Relaxed crystal structures

Ag2PdF4 (I4/mmm), relaxed in r2SCAN+rVV10:
{"group": "I4/mmm", "cell": {"a": 5.81, "c": 6.035}, "sites": [["Ag", "4d", 0, 0.5, 0.25], ["Pd", "2a", 0, 0, 0], ["F", "8h", 0.24, 0.24, 0]]}

Na2PdF4 (P21/c), relaxed in r2SCAN+rVV10:
{"group": "P2_1/c", "cell": {"a": 3.362, "b": 5.57, "c": 9.804, "beta": 93.4}, "sites": [["Na", "4e", 0.2789, 0.0441, 0.3482], ["Pd", "2a", 0, 0, 0], ["F", "4e", 0.2177, 0.1946, 0.5747], ["F", "4e", 0.2197, 0.6813, 0.6612]]}

Cs2BeF4 (Pnma), relaxed in r2SCAN+rVV10:
{"group": "Pnma", "cell": {"a": 8.066, "b": 6.068, "c": 10.583}, "sites": [["Cs", "4c", 0.0165, 0.25, 0.1874], ["Cs", "4c", 0.3358, 0.25, 0.9044], ["Be", "4c", 0.2549, 0.25, 0.5838], ["F", "4c", 0.1936, 0.25, 0.4441], ["F", "4c", 0.4466, 0.25, 0.593], ["F", "8d", 0.1849, 0.0408, 0.6498]]}

Tl2ZnF4 (I4/mmm), relaxed in r2SCAN+rVV10:
{"group": "I4/mmm", "cell": {"a": 4.07, "c": 13.8}, "sites": [["Tl", "4e", 0, 0, 0.3504], ["Zn", "2a", 0, 0, 0], ["F", "4c", 0, 0.5, 0], ["F", "4e", 0, 0, 0.1446]]}

Rb2ZnF4 (I4/mmm), relaxed in r2SCAN+rVV10:
{"group": "I4/mmm", "cell": {"a": 4.101, "c": 13.583}, "sites": [["Rb", "4e", 0, 0, 0.3532], ["Zn", "2a", 0, 0, 0], ["F", "4c", 0, 0.5, 0], ["F", "4e", 0, 0, 0.148]]}

Na2CdF4 (Pbam), relaxed in r2SCAN+rVV10:
{"group": "Pbam", "cell": {"a": 5.69, "b": 9.649, "c": 3.355}, "sites": [["Na", "4g", 0.066, 0.3183, 0], ["Cd", "2b", 0, 0, 0.5], ["F", "4g", 0.2495, 0.5403, 0], ["F", "4h", 0.1524, 0.7907, 0.5]]}
